Relaxed surfaces of Sc3Zr4Pd4 (I4/mmm)

Miller indices refer to the conventional cell with roughly a = 3.3 Å, c = 39.3 Å. A slab's termination, or an adsorbate's site, needn't be the most stable one. Unless it was free, the lattice is the bulk crystal's, which may come from another functional.

A (001) slab (4 Pd, 3 Sc and 4 Zr atoms, net moment 0.4 μB), relaxed in r2SCAN:
11
Lattice="3.3172 0 0 0 3.3172 0 0 0 32.4445" pbc="T T F"
Sc 0 0 7.518
Pd 1.659 1.659 8.909
Zr 0 0 10.785
Zr 1.659 1.659 12.867
Pd 0 0 14.604
Sc 1.659 1.659 16.222
Pd 0 0 17.841
Zr 1.659 1.659 19.577
Zr 0 0 21.66
Pd 1.659 1.659 23.536
Sc 0 0 24.927
